Relaxed structures from a DFT study of interstitial H near the interface of amorphous SiO2 on amorphous InGaZnO4 (model 2)

They can include metastable forms and reference structures, such as a clean host or a free molecule. Learned potentials proposed many of the starting structures, and made any amorphous part.

A periodic cell (Ga40HIn40O300Si70Zn40, net moment 1 μB), relaxed in HSE06:
491
Lattice="11 11 0 -11 11 0 0 0 26.7144" pbc="T T T"
In -2.66 16.685 0.05
In -2.659 5.685 0.053
In -0.001 9.041 0.081
O -7.468 9.069 0.126
O 3.531 9.07 0.125
O -4.048 12.397 0.127
O 6.948 12.401 0.129
In -0.001 20.041 0.08
Zn -1.989 12.144 0.207
Zn 9.009 12.143 0.208
O -3.779 3.894 0.533
O -3.776 14.891 0.528
Zn -0.297 3.506 0.626
Zn -0.297 14.51 0.623
O -4.278 6.868 0.736
O 6.723 6.869 0.735
O -4.181 9.436 0.913
O 6.822 9.438 0.914
Zn -5.124 11.097 0.941
Zn 5.877 11.097 0.943
O -1.25 10.554 0.987
O 9.749 10.554 0.987
Ga -8.455 10.537 1.107
Ga 2.545 10.54 1.107
Zn 2.686 7.584 1.233
Zn 2.684 18.58 1.23
O -1.216 7.861 1.353
O -1.214 18.861 1.353
O -1.509 2.392 1.749
Zn 2.332 2.584 1.735
O 3.984 6.275 1.716
O -1.507 13.393 1.748
Zn 2.332 13.586 1.732
O 3.984 17.273 1.715
O 1.468 9.186 1.812
O -6.768 11.027 1.804
O 4.232 11.027 1.804
O 1.469 20.183 1.812
O 0.975 4.08 2.034
O 0.975 15.082 2.032
O -1.948 5.331 2.059
O -1.949 16.33 2.057
O -9.365 11.866 2.156
O 1.635 11.869 2.155
Zn -0.274 6.537 2.334
In -2.486 9.238 2.272
In 8.517 9.238 2.273
Zn -0.273 17.536 2.333
Zn -0.443 0.756 2.431
Zn -0.443 11.757 2.431
In -3.101 3.43 2.597
In -5.253 6.664 2.598
In 5.748 6.665 2.597
In -3.1 14.43 2.594
O 1.507 6.843 2.943
O 1.508 17.842 2.942
O -7.489 14.36 2.976
O 3.51 14.36 2.977
In 2.868 5.282 3.207
In 2.868 16.282 3.208
O -4.398 13.03 3.394
O 6.601 13.029 3.395
O -3.526 7.648 3.455
O 7.475 7.648 3.455
Ga -6.443 10.28 3.486
Ga 4.556 10.28 3.486
O -2.073 10.824 3.538
O 8.927 10.824 3.538
O -4.238 5.08 3.647
Ga 1.637 8.599 3.639
O -4.238 16.08 3.645
Ga 1.637 19.598 3.638
O -7.468 8.775 3.735
O 3.532 8.775 3.734
In 0.09 3.635 3.845
Ga -2.5 5.988 3.805
O -4.647 10.204 3.778
O 6.352 10.203 3.779
In 0.09 14.635 3.843
Ga -2.5 16.987 3.803
Zn -6.198 13.417 4.025
Zn 4.801 13.416 4.025
O 0.155 1.656 4.225
O 0.154 12.656 4.225
Zn -9.091 11.834 4.267
Zn 1.909 11.835 4.267
O -1.847 4.059 4.378
O 4.449 6.28 4.425
O -0.918 6.699 4.407
Ga -3.642 11.675 4.425
Ga 7.358 11.675 4.426
O -1.847 15.059 4.377
O 4.449 17.281 4.425
O -0.917 17.698 4.406
O -7.144 11.64 4.514
O 3.856 11.64 4.514
O 0.919 10.02 4.617
O 0.919 21.019 4.616
O 1.548 4.668 5.09
Zn -4.117 8.692 5.121
Zn 6.882 8.691 5.121
Zn -0.914 11.117 5.144
Zn 10.086 11.117 5.144
O 1.548 15.668 5.089
Ga -5.26 16.158 5.33
Ga 5.74 16.158 5.331
Ga -7.284 7.734 5.465
Ga 3.716 7.733 5.465
O 1.786 7.797 5.547
O 1.786 18.796 5.546
O -2.383 12.348 5.648
O 8.617 12.349 5.649
O -6.437 14.679 5.591
O 4.563 14.68 5.591
O -5.971 9.024 5.98
O 5.028 9.024 5.98
Ga 2.773 3.647 6.144
In 0.249 6.364 6.112
O -4.364 6.731 6.141
O 6.636 6.731 6.14
O -2.694 9.574 6.11
O 8.306 9.573 6.11
Ga 2.772 14.646 6.144
In 0.249 17.364 6.112
O -4.836 11.974 6.26
O 6.164 11.974 6.261
O -8.656 12.841 6.276
O 2.344 12.841 6.276
In -1.989 3.25 6.391
O -3.954 4.231 6.408
In -1.989 14.25 6.39
O -3.954 15.231 6.407
Ga 1.094 9.503 6.465
In -6.69 11.076 6.528
In 4.31 11.076 6.528
Ga 1.095 20.502 6.465
O -0.001 10.996 6.916
O -0.001 21.996 6.916
O 3.949 6.704 7.043
O 3.949 17.704 7.043
O -1.454 5.32 7.088
O -1.454 16.32 7.087
Ga -3.265 5.799 7.323
O -8.306 9.899 7.272
O 2.694 9.9 7.272
Zn -3.146 11.392 7.288
Zn 7.854 11.391 7.289
Zn -4.843 13.7 7.28
Zn 6.157 13.699 7.281
Ga -3.265 16.799 7.322
Ga 0.881 1.516 7.407
O -0.142 3.033 7.381
O -0.131 8.346 7.444
Ga 0.881 12.516 7.407
O -0.143 14.034 7.381
O -0.131 19.346 7.444
Zn -5.449 7.751 7.501
Zn 5.551 7.751 7.501
Ga -1.953 8.844 7.582
Ga -1.953 19.844 7.582
O 2.811 4.141 7.9
O 2.811 15.141 7.9
O -2.954 13.283 8.134
O 8.047 13.283 8.135
O 1.045 6.111 8.17
O 1.045 17.111 8.169
O -2.788 7.399 8.344
O -2.788 18.399 8.343
Ga 2.949 5.976 8.373
Ga 2.949 16.976 8.372
Zn -0.079 4.544 8.602
O -6.597 11.628 8.601
O 4.403 11.628 8.601
Zn -0.08 15.544 8.602
O -2.634 10.123 8.789
O 8.367 10.123 8.789
Zn -7.681 13.529 8.883
Zn 3.319 13.529 8.883
O -5.601 14.082 9.011
O 5.399 14.083 9.012
O -3.828 5.271 9.066
O -5.584 8.75 9.065
O 5.416 8.75 9.065
O -9.364 12.484 9.086
O 1.636 12.484 9.086
O -3.829 16.271 9.066
Ga 0.641 7.831 9.229
In -7.459 9.713 9.178
In 3.541 9.712 9.178
Ga 0.641 18.83 9.229
O 2.548 7.751 9.551
O 2.548 18.751 9.551
Ga -2.403 2.707 9.814
O 4.15 5.772 9.819
Ga -2.314 6.199 9.823
Ga -2.404 13.707 9.814
O 4.15 16.772 9.818
Ga -2.314 17.199 9.822
Ga -5.362 15.669 9.919
Ga 5.639 15.669 9.919
O 0.48 9.581 10.048
Zn -1.185 10.584 10.033
Zn 9.816 10.584 10.033
O 0.481 20.581 10.048
O -1.52 4.401 10.131
O -1.52 15.401 10.13
O -1.051 1.518 10.191
O -0.7 7.091 10.235
O -1.051 12.518 10.19
O -0.7 18.091 10.234
In -3.975 8.984 10.298
In 7.025 8.984 10.298
In -5.719 12.365 10.407
In 5.281 12.365 10.407
Ga 0.679 1.998 10.541
Ga 0.679 12.998 10.539
O 1.039 3.792 10.909
O -7.3 13.648 10.859
O 3.7 13.647 10.859
O 1.038 14.792 10.908
Ga 3.67 7.078 11.148
O -7.537 10.56 11.061
O 3.464 10.559 11.062
O -3.65 13.167 11.104
O 7.35 13.167 11.104
Ga 3.671 18.078 11.147
O -3.15 7.153 11.179
O -3.15 18.153 11.179
O -4.916 10.654 11.293
O 6.085 10.655 11.292
O -2.297 9.75 11.531
O 8.704 9.749 11.53
Ga 2.739 3.897 11.694
In -9.452 10.106 11.746
In 1.548 10.106 11.745
Ga 2.739 14.898 11.693
O -5.078 15.763 11.745
O 5.921 15.763 11.745
Zn -0.431 4.679 11.919
O -5.735 7.87 11.888
O 5.265 7.869 11.889
Zn -0.431 15.679 11.918
O 0.912 1.096 12.115
O 0.911 12.096 12.114
In -1.369 7.959 12.248
In -1.368 18.959 12.248
O 2.984 5.671 12.257
O 2.673 8.255 12.283
O 2.983 16.671 12.255
O 2.674 19.256 12.282
In -3.389 11.413 12.438
In 7.612 11.413 12.437
Zn -4.088 14.401 12.678
Zn 6.912 14.401 12.678
O -0.252 6.318 12.836
In -4.336 6.435 12.771
In -6.635 9.642 12.753
In 4.364 9.641 12.755
O -0.252 17.319 12.835
In -4.335 17.434 12.771
Zn 1.436 7.045 13.187
Zn 1.436 18.046 13.186
O 0.283 9.063 13.3
O 0.284 20.062 13.301
O 2.616 3.413 13.466
O -4.814 12.835 13.491
O 6.187 12.834 13.49
O 2.616 14.414 13.465
O -0.666 3.454 13.62
O -2.929 4.725 13.562
O -0.667 14.455 13.619
O -2.929 15.726 13.562
O -2.86 7.584 13.833
O -8.576 10.476 13.798
O 2.423 10.477 13.797
O -2.859 18.583 13.833
In 0.955 2.113 13.892
O -2.056 11.673 13.875
O 8.945 11.673 13.874
In 0.954 13.114 13.89
O -5.428 10.478 14.171
O 5.572 10.478 14.17
In 3.461 5.088 14.279
In 3.461 16.09 14.277
O -5.727 6.218 14.421
O 5.275 6.215 14.421
Si 1.119 9.851 14.482
Si 1.12 20.85 14.483
Si -1.831 4.079 14.59
Si -1.831 15.08 14.59
Si -5.394 11.984 14.751
Si 5.607 11.985 14.75
O -10.849 11.059 15.002
O 0.15 11.059 15.003
O 2.164 6.504 15.081
O 2.163 17.505 15.08
Si -1.487 10.953 15.163
Si 9.514 10.953 15.162
O -6.838 12.542 15.236
O 4.162 12.544 15.232
O -2.69 3.002 15.447
Si -2.846 8.088 15.368
O -2.015 9.456 15.371
O 8.986 9.455 15.369
O -2.69 14.003 15.448
Si -2.844 19.087 15.367
O -6.98 8.229 15.622
O 4.022 8.23 15.615
O 1.641 2.447 15.738
Si -5.707 7.233 15.717
Si 5.294 7.233 15.715
O 1.64 13.449 15.735
O -1.142 4.99 15.764
O -4.41 8.149 15.81
O 6.592 8.147 15.809
O 1.429 8.91 15.75
O -1.142 15.99 15.764
O 1.428 19.91 15.752
Si 2.517 7.768 16.049
O -4.407 12.126 16.042
O 6.593 12.126 16.041
Si -7.835 13.411 16.138
Si 3.165 13.413 16.134
Si 2.514 18.766 16.052
O 3.867 3.988 16.164
O 3.866 14.99 16.161
O -2.173 7.187 16.505
O -1.826 11.755 16.513
O 9.174 11.754 16.512
Si -3.024 12.83 16.498
Si 7.976 12.829 16.497
O -2.17 18.188 16.505
O -5.912 6.218 16.961
O 5.085 6.219 16.96
Si -1.606 5.806 17.086
Si -1.604 16.807 17.087
Si 4.651 4.741 17.43
Si 4.652 15.739 17.428
O 2.55 7.51 17.626
O 2.541 18.503 17.627
O -7.821 12.951 17.673
O 3.179 12.953 17.668
O -5.077 14.89 17.839
O 5.924 14.885 17.835
O -2.745 5.025 17.924
O -2.743 16.027 17.925
O -3.052 13.39 18.01
O 7.949 13.387 18.01
O -0.449 6.165 18.156
O -0.447 17.168 18.157
O 0.768 0.78 18.414
O 0.766 11.784 18.41
Si -3.608 3.804 18.515
Si -3.607 14.807 18.517
O 3.651 4.827 18.665
O 3.655 15.823 18.666
Si -8.962 12.764 18.792
Si 2.037 12.769 18.786
Si 2.578 7.914 19.189
Si 2.578 18.908 19.191
O 1.42 3.175 19.273
O -1.108 9.776 19.253
O 1.418 14.18 19.267
O -1.11 20.773 19.254
O -8.007 9.444 19.44
O 2.992 9.45 19.442
Si 10.875 11.048 19.564
Si -0.126 11.054 19.562
Si -0.141 6.542 19.707
Si -0.141 17.54 19.71
O 1.132 7.523 19.762
O 1.136 18.517 19.775
O 3.649 7.045 20.008
O -8.085 12.065 19.963
O 2.916 12.073 19.956
O 3.654 18.041 20.005
O -3.663 3.843 20.121
O -3.661 14.845 20.122
Si 3.802 5.456 20.157
Si 3.803 16.453 20.158
O -1.058 1.129 20.348
O -1.061 12.134 20.346
O -1.299 7.429 20.43
O -1.299 18.426 20.432
O 0.135 5.143 20.493
Si -8.424 10.59 20.515
Si 2.578 10.6 20.514
O 0.13 16.139 20.495
Si -1.689 8.993 20.594
O -10.02 10.505 20.629
O 0.982 10.518 20.628
Si -1.691 19.989 20.595
Si 1.269 3.992 20.662
Si 1.267 14.99 20.659
O -5.743 16.252 20.746
O 5.255 16.247 20.754
O 2.657 4.746 21.035
O -3.278 9.055 20.955
O 7.721 9.051 20.957
O 2.654 15.747 21.034
Si -4.51 15.443 21.366
Si 6.49 15.436 21.368
O 0.995 2.877 21.796
O -1.161 9.982 21.824
O 9.84 9.977 21.826
Si -1.588 11.591 21.786
Si 9.413 11.586 21.788
O 0.996 13.872 21.791
O -3.206 11.536 21.897
O 7.795 11.532 21.896
O -7.777 10.448 21.958
O 3.229 10.47 21.954
O -3.631 5.453 22.225
Si -3.726 10.009 22.22
Si 7.273 10.006 22.221
O -3.632 16.461 22.222
O -5.316 9.876 22.31
O 5.684 9.873 22.311
O 5.869 14.24 22.251
O -5.134 14.251 22.252
H 1.243 8.335 22.698
O -0.948 1.515 22.935
O -0.948 12.52 22.934
Si -6.575 10.597 23
Si 4.427 10.596 23.003
Si 0.468 2.268 23.186
Si 0.469 13.271 23.183
O -1.37 4.989 23.405
O -2.188 7.391 23.364
O -6.132 12.101 23.356
O 4.879 12.094 23.377
O -1.374 15.986 23.402
O -2.183 18.391 23.366
Si -2.736 5.867 23.501
Si -2.737 16.868 23.5
Si -5.7 13.624 23.605
Si 5.304 13.621 23.609
O -3.128 9.721 23.708
O 7.872 9.72 23.708
O -9.614 12.222 24.032
O 1.385 12.225 24.031
O 0.468 3.479 24.236
O -7.05 14.356 24.178
O 3.951 14.354 24.174
O 0.473 14.486 24.23
O 0.946 5.996 24.304
O 3.917 9.89 24.349
O 0.939 17.007 24.293
Si -2.119 8.644 24.388
O -7.072 9.903 24.357
Si -2.116 19.644 24.388
Si -0.223 4.893 24.509
Si -0.223 15.898 24.503
O -4.552 13.795 24.745
O 6.451 13.803 24.749
O 3.231 7.341 24.808
O 3.22 18.357 24.794
O -3.467 5.61 24.886
O -0.685 9.139 24.858
O -3.47 16.61 24.884
O -0.683 20.141 24.857
Si 2.07 6.374 25.403
Si -6.986 8.657 25.366
Si 4.015 8.652 25.367
Si 2.065 17.383 25.391
O -5.409 8.303 25.469
O 5.595 8.311 25.469
Si 1.206 1.279 25.657
Si 3.463 3.52 25.707
Si 1.206 12.284 25.656
Si 3.461 14.527 25.701
O -2.83 8.149 25.788
O -2.827 19.148 25.788
O 2.779 4.964 25.915
O 2.779 15.973 25.899
O -0.788 4.904 26.047
O -0.787 15.907 26.043
O -0.214 1.835 26.191
O 2.37 2.38 26.249
O -0.215 12.839 26.186
O 2.368 13.388 26.247
O -9.458 10.826 26.267
O 1.543 10.831 26.267
Si -4.651 13.858 26.364
Si 6.346 13.863 26.367
O 1.324 7.15 26.603
Si -4.244 8.215 26.55
Si 6.759 8.217 26.551
O 1.323 18.152 26.598
O -6.248 14.153 26.658
O 4.749 14.161 26.656

A periodic cell (Ga40HIn40O300Si70Zn40, charge -1), relaxed in HSE06:
491
Lattice="11 11 0 -11 11 0 0 0 26.7144" pbc="T T T"
In -2.68 5.665 0.02
In -2.658 16.677 0.036
O -7.403 9.128 0.1
O 3.555 9.104 0.136
O -4.043 12.401 0.137
O 6.946 12.396 0.109
In 0.034 20.064 0.087
In 0.026 9.041 0.158
Zn -1.989 12.16 0.201
Zn 9.014 12.156 0.199
O -3.784 3.878 0.523
O -3.759 14.888 0.515
Zn -0.299 3.527 0.623
Zn -0.296 14.551 0.621
O -4.275 6.838 0.786
O 6.757 6.87 0.751
O -4.153 9.421 0.939
O 6.826 9.437 0.925
Zn -5.12 11.062 0.884
Zn 5.878 11.094 0.921
O -1.245 10.586 1.006
O 9.764 10.574 0.989
Ga -8.417 10.57 1.098
Ga 2.56 10.587 1.088
Zn 2.727 7.61 1.24
Zn 2.747 18.638 1.217
O -1.177 18.896 1.372
O -1.137 7.926 1.505
O -1.507 2.402 1.742
Zn 2.332 2.619 1.719
O 4.013 6.29 1.724
Zn 2.345 13.621 1.696
O 3.989 17.299 1.725
O 1.512 9.222 1.815
O -6.739 11.055 1.807
O 4.244 11.061 1.804
O -1.494 13.426 1.762
O 1.523 20.21 1.81
O 0.965 4.114 2.04
O -1.95 5.341 2.044
O 0.986 15.116 2.031
O 1.648 11.91 2.149
O -1.942 16.348 2.058
O -9.346 11.893 2.152
Zn -0.239 6.493 2.343
In -2.474 9.267 2.315
In 8.534 9.253 2.273
Zn -0.26 17.544 2.329
Zn -0.43 0.778 2.421
Zn -0.438 11.788 2.426
In -3.099 3.439 2.588
In -5.252 6.676 2.626
In 5.77 6.684 2.608
In -3.1 14.443 2.593
O 1.537 6.861 2.952
O -7.498 14.375 2.984
O 3.518 14.381 2.959
O 1.51 17.864 2.952
In 2.888 5.303 3.215
In 2.861 16.299 3.196
O 6.605 13.04 3.396
O -4.392 13.057 3.42
O -3.52 7.657 3.484
O 7.49 7.662 3.464
Ga -6.425 10.296 3.484
Ga 4.562 10.296 3.478
O 8.93 10.837 3.54
Ga 1.646 8.616 3.635
O -2.072 10.863 3.557
Ga 1.658 19.613 3.632
O -4.232 5.084 3.652
O -7.446 8.788 3.743
O 3.542 8.791 3.744
O -4.229 16.092 3.652
Ga -2.493 6 3.79
O -4.635 10.215 3.8
O 6.354 10.211 3.786
In 0.088 14.646 3.829
Ga -2.487 16.997 3.807
In 0.096 3.648 3.854
Zn -6.2 13.429 4.021
Zn 4.8 13.429 4.008
O 0.166 1.665 4.222
Zn -9.08 11.841 4.248
Zn 1.916 11.847 4.248
O 0.164 12.671 4.23
O -1.847 4.051 4.373
O 4.46 6.295 4.435
O -0.899 6.664 4.415
Ga -3.64 11.696 4.441
Ga 7.361 11.685 4.424
O -1.842 15.072 4.384
O 4.448 17.284 4.434
O -0.911 17.709 4.416
O -7.136 11.65 4.514
O 3.859 11.653 4.51
O 0.926 10.031 4.614
O 0.932 21.027 4.61
O 1.555 4.674 5.102
Zn -4.12 8.701 5.137
Zn 6.884 8.703 5.124
Zn -0.905 11.14 5.147
Zn 10.096 11.13 5.137
O 1.547 15.672 5.089
Ga -5.253 16.165 5.334
Ga 5.742 16.156 5.33
Ga -7.278 7.741 5.472
Ga 3.717 7.745 5.471
O 1.788 7.806 5.552
O -6.433 14.689 5.592
O 4.563 14.68 5.586
O 1.794 18.807 5.554
O 8.62 12.35 5.652
O -2.379 12.361 5.668
O -5.968 9.03 6
O 5.033 9.03 5.992
Ga 2.779 3.65 6.149
In 0.259 6.36 6.119
O -4.37 6.728 6.148
O 6.641 6.737 6.147
O -2.691 9.579 6.117
O 8.306 9.576 6.118
Ga 2.773 14.652 6.139
In 0.256 17.367 6.111
O -4.834 11.98 6.271
O 6.166 11.973 6.259
O -8.641 12.843 6.284
O 2.352 12.845 6.283
In -1.986 3.251 6.389
O -3.952 4.227 6.405
In -1.984 14.262 6.395
O -3.952 15.236 6.415
Ga 1.095 9.505 6.46
In -6.693 11.087 6.532
In 4.307 11.082 6.523
Ga 1.099 20.505 6.46
O -10.997 10.998 6.909
O 0.002 10.998 6.917
O 3.947 6.709 7.049
O 3.946 17.709 7.049
O -1.454 5.315 7.099
O -1.453 16.325 7.099
Ga -3.265 5.795 7.319
O -8.306 9.909 7.277
O 2.694 9.902 7.27
Zn -3.142 11.395 7.296
Zn 7.855 11.389 7.287
Zn -4.838 13.704 7.289
Zn 6.16 13.696 7.273
Ga -3.264 16.804 7.331
Ga 0.889 1.514 7.405
O -0.136 3.03 7.378
O -0.131 8.345 7.444
Ga 0.885 12.519 7.405
O -0.14 14.035 7.39
O -0.132 19.349 7.445
Zn -5.446 7.745 7.51
Zn 5.555 7.752 7.503
Ga -1.952 8.842 7.585
Ga -1.953 19.845 7.588
O 2.816 4.141 7.907
O 2.807 15.146 7.896
O -2.955 13.29 8.14
O 8.046 13.28 8.135
O 1.045 6.106 8.172
O 1.039 17.113 8.17
O -2.791 7.398 8.341
Ga 2.951 5.975 8.377
Ga 2.94 16.981 8.372
O -2.79 18.403 8.356
Zn -0.076 4.535 8.607
O -6.593 11.623 8.61
O 4.404 11.615 8.597
Zn -0.079 15.546 8.61
O -2.634 10.121 8.794
O 8.363 10.124 8.794
Zn -7.68 13.528 8.892
Zn 3.317 13.531 8.874
O -5.604 14.08 9.019
O 5.388 14.075 8.996
O -3.841 5.27 9.06
O -5.585 8.735 9.078
O 5.412 8.739 9.072
O -9.362 12.478 9.086
O 1.639 12.481 9.084
O -3.83 16.271 9.072
Ga 0.637 7.825 9.227
In -7.454 9.706 9.179
In 3.538 9.703 9.173
Ga 0.635 18.834 9.229
O 2.545 7.745 9.554
O 2.542 18.752 9.553
Ga -2.411 2.695 9.818
O 4.148 5.767 9.825
Ga -2.321 6.191 9.815
Ga -2.405 13.706 9.818
O 4.134 16.767 9.819
Ga -2.314 17.195 9.831
Ga -5.361 15.666 9.926
Ga 5.622 15.662 9.9
O 0.478 9.575 10.043
Zn -1.185 10.58 10.037
Zn 9.805 10.581 10.046
O 0.472 20.582 10.046
O -1.531 4.392 10.125
O -1.522 15.398 10.139
O -1.054 1.515 10.197
O -0.708 7.085 10.227
O -1.052 12.514 10.184
O -0.701 18.09 10.239
In -3.969 8.98 10.296
In 7.023 8.969 10.301
In 5.271 12.347 10.399
In -5.721 12.36 10.418
Ga 0.68 1.99 10.539
Ga 0.677 12.993 10.535
O 1.042 3.79 10.884
O -7.302 13.643 10.87
O 3.698 13.639 10.851
O 1.034 14.787 10.906
O -7.533 10.544 11.067
O 3.454 10.554 11.056
O 7.329 13.136 11.094
O -3.65 13.161 11.105
O -3.16 7.143 11.17
Ga 3.666 7.07 11.154
O -3.153 18.14 11.189
Ga 3.666 18.063 11.157
O -4.913 10.645 11.293
O 6.068 10.635 11.298
O -2.294 9.739 11.531
O 8.691 9.737 11.533
Ga 2.731 3.897 11.697
In -9.453 10.093 11.739
In 1.54 10.1 11.743
Ga 2.736 14.885 11.692
O 5.885 15.749 11.726
O -5.077 15.755 11.751
Zn -0.435 4.661 11.901
O -5.744 7.851 11.906
O 5.26 7.86 11.889
Zn -0.439 15.663 11.93
O 0.924 1.086 12.108
O 0.897 12.088 12.107
In -1.373 7.94 12.242
O 2.982 5.667 12.262
O 2.669 8.252 12.286
O 2.98 16.652 12.268
In -1.372 18.951 12.256
O 2.663 19.239 12.283
In -3.388 11.405 12.436
In 7.587 11.391 12.451
Zn 6.844 14.365 12.647
In 4.355 9.633 12.747
Zn -4.084 14.393 12.684
O -0.246 6.3 12.816
In -4.341 6.406 12.757
In -6.642 9.625 12.766
O -0.259 17.306 12.839
In -4.346 17.427 12.782
Zn 1.427 7.046 13.2
Zn 1.444 18.002 13.179
O 0.271 9.051 13.292
O 0.275 20.059 13.288
O -0.7 3.374 13.538
O 2.581 3.424 13.469
O -2.952 4.674 13.476
O -4.815 12.822 13.476
O 6.146 12.81 13.499
O 2.614 14.377 13.457
O -0.67 14.447 13.628
O -2.933 15.718 13.573
O -2.857 7.55 13.817
O -8.578 10.464 13.793
O 2.398 10.48 13.792
O -2.871 18.578 13.838
In 0.955 2.091 13.894
O 8.947 11.631 13.862
O -2.068 11.685 13.876
In 0.944 13.09 13.893
O -5.44 10.473 14.18
O 5.555 10.455 14.175
In 3.434 5.091 14.296
In 3.465 16.03 14.296
O -5.714 6.151 14.417
O 5.248 6.226 14.423
Si -1.868 4.006 14.499
Si 1.096 9.848 14.477
Si 1.12 20.829 14.473
Si -1.833 15.073 14.603
Si -5.401 11.986 14.744
Si 5.579 11.957 14.767
O -10.848 11.033 15.007
O 0.124 11.054 14.994
O 2.144 6.513 15.097
O 2.172 17.464 15.063
Si 9.514 10.929 15.161
Si -1.513 10.951 15.165
O -6.843 12.571 15.197
O -2.05 9.454 15.34
O 4.138 12.498 15.279
O -2.732 2.954 15.382
Si -2.819 8.05 15.355
O 8.983 9.436 15.384
Si -2.864 19.078 15.374
O -2.69 13.999 15.464
O -1.165 4.932 15.626
O -6.957 8.182 15.588
O 3.992 8.24 15.63
O 1.637 2.422 15.743
Si -5.693 7.173 15.709
Si 5.265 7.245 15.718
O 1.399 8.913 15.744
O 1.616 13.423 15.74
O 1.445 19.872 15.723
O -4.378 8.061 15.823
O 6.57 8.154 15.805
O -1.142 15.992 15.77
O -4.425 12.135 16.038
O 6.584 12.089 16.044
Si 2.532 18.73 16.024
Si 2.486 7.779 16.072
Si -7.835 13.407 16.137
O 3.83 4 16.181
Si 3.125 13.351 16.188
O 3.832 14.93 16.201
O -2.057 7.165 16.446
O -1.853 11.742 16.518
O 9.175 11.748 16.498
Si -3.041 12.827 16.513
Si 7.967 12.81 16.478
O -2.204 18.172 16.512
O -5.931 6.167 16.948
Si -1.577 5.726 16.971
O 5.057 6.234 16.961
Si -1.614 16.802 17.095
Si 4.628 4.758 17.441
Si 4.636 15.697 17.443
O 2.5 7.559 17.649
O 2.553 18.463 17.595
O -7.765 12.913 17.657
O 3.104 12.85 17.707
O -2.773 5.011 17.793
O 5.909 14.844 17.841
O -5.092 14.901 17.808
O -2.746 16.014 17.928
O -0.328 5.879 17.969
O -3.085 13.388 18.022
O 7.96 13.39 17.981
O -0.461 17.182 18.161
Si -3.599 3.813 18.477
O -10.124 11.713 18.464
Si -3.637 14.811 18.517
O 0.706 11.75 18.629
O 3.658 4.862 18.695
O 3.656 15.812 18.686
Si -8.861 12.713 18.817
Si 2.007 12.713 18.888
Si 2.599 18.908 19.148
Si 2.405 7.9 19.23
O 1.513 3.12 19.28
O -8.003 9.45 19.346
O 1.472 14.18 19.306
O -0.989 20.749 19.317
Si -0.256 6.338 19.534
O -1.026 9.747 19.517
Si 0.004 0.012 19.646
O 2.642 9.452 19.556
O 0.993 7.342 19.721
Si -0.118 17.546 19.709
O 1.161 18.52 19.746
Si -0.221 11.11 19.838
O -1.58 7.163 19.918
O 3.551 7.101 20.028
O -7.957 12.035 19.976
O 2.913 12.032 20.05
O 3.688 18.066 19.969
O -3.62 3.888 20.081
O -3.729 14.893 20.114
Si 3.762 5.519 20.183
Si 3.833 16.483 20.157
O -0.95 1.11 20.384
O 0.046 4.99 20.414
O -1.19 12.283 20.416
Si -8.282 10.549 20.52
O 0.161 16.149 20.486
O -1.259 18.419 20.473
Si 1.269 3.954 20.642
Si -1.624 19.987 20.643
Si -1.534 8.659 20.689
O -9.883 10.511 20.729
Si 2.438 10.617 20.674
Si 1.314 15.021 20.674
O 5.293 16.276 20.728
O 5.224 5.36 20.788
O 2.607 4.79 21.034
O 7.781 9.07 20.975
O 0.876 10.75 20.998
O 2.685 15.809 21.052
O -3.058 8.977 21.172
Si -4.463 4.477 21.339
Si -4.542 15.513 21.371
H -0.488 8.406 21.671
O 1.039 2.85 21.799
Si 9.475 11.591 21.814
O 1.065 13.939 21.832
O 9.9 9.98 21.873
O -7.499 10.293 21.865
O 7.855 11.549 21.887
Si -1.793 11.979 21.91
O 3.237 10.367 22.021
O -3.404 11.806 22.023
O -3.59 5.488 22.201
Si 7.316 10.034 22.226
O 5.916 14.28 22.228
O -3.596 16.497 22.202
O 5.728 9.909 22.305
O -1.499 10.448 22.268
O -5.17 14.344 22.266
O -4.996 9.881 22.411
Si -3.331 10.121 22.366
Si -6.321 10.543 22.946
O -1.124 13.048 22.942
O -0.92 1.533 22.966
Si 4.462 10.61 23.006
Si 0.501 2.285 23.198
Si 0.415 13.435 23.208
O -6.123 12.113 23.281
O 4.861 12.14 23.295
O -1.362 5.011 23.411
O -1.327 16.049 23.423
O -2.18 18.43 23.37
Si -2.737 5.883 23.512
O -2.193 7.404 23.462
Si -2.714 16.897 23.491
Si -5.689 13.611 23.582
Si 5.315 13.653 23.567
O 7.894 9.76 23.726
O -3.099 9.769 23.999
O -9.586 12.243 24.049
O 1.225 12.265 24.008
O 3.967 14.393 24.138
O 0.495 3.51 24.232
O -7.044 14.331 24.182
O 0.957 6.026 24.319
O -6.922 9.916 24.32
O 0.602 14.624 24.28
O 0.95 17.14 24.305
O 4.026 9.954 24.405
Si -2.101 19.674 24.401
Si -0.21 4.92 24.507
Si -2.073 8.64 24.506
Si -0.176 15.998 24.527
O -4.55 13.786 24.739
O 6.449 13.782 24.727
O 3.215 7.401 24.806
O 3.272 18.404 24.789
O -3.502 5.552 24.866
O -3.458 16.626 24.868
O -0.669 20.168 24.874
O -0.601 9.04 24.953
Si -6.899 8.692 25.343
Si 2.085 6.4 25.412
Si 4.039 8.68 25.379
Si 2.11 17.451 25.386
O -5.347 8.26 25.504
O 5.602 8.271 25.492
Si 1.171 12.326 25.636
Si 1.222 1.303 25.667
Si 3.483 3.534 25.702
Si 3.46 14.562 25.661
O -2.811 19.166 25.798
O 2.822 4.992 25.897
O -2.744 8.033 25.914
O 2.801 16.019 25.871
O -0.784 4.919 26.046
O -0.754 15.986 26.064
O -0.203 1.854 26.193
O -0.234 12.893 26.199
O 2.357 13.43 26.204
O 2.374 2.414 26.27
O -9.442 10.849 26.275
O 1.557 10.891 26.258
Si 6.339 13.858 26.343
Si -4.644 13.855 26.353
O 1.357 7.132 26.648
Si -4.2 8.18 26.596
Si 6.776 8.214 26.562
O 4.742 14.173 26.623
O 1.378 18.208 26.608
O -6.235 14.165 26.664
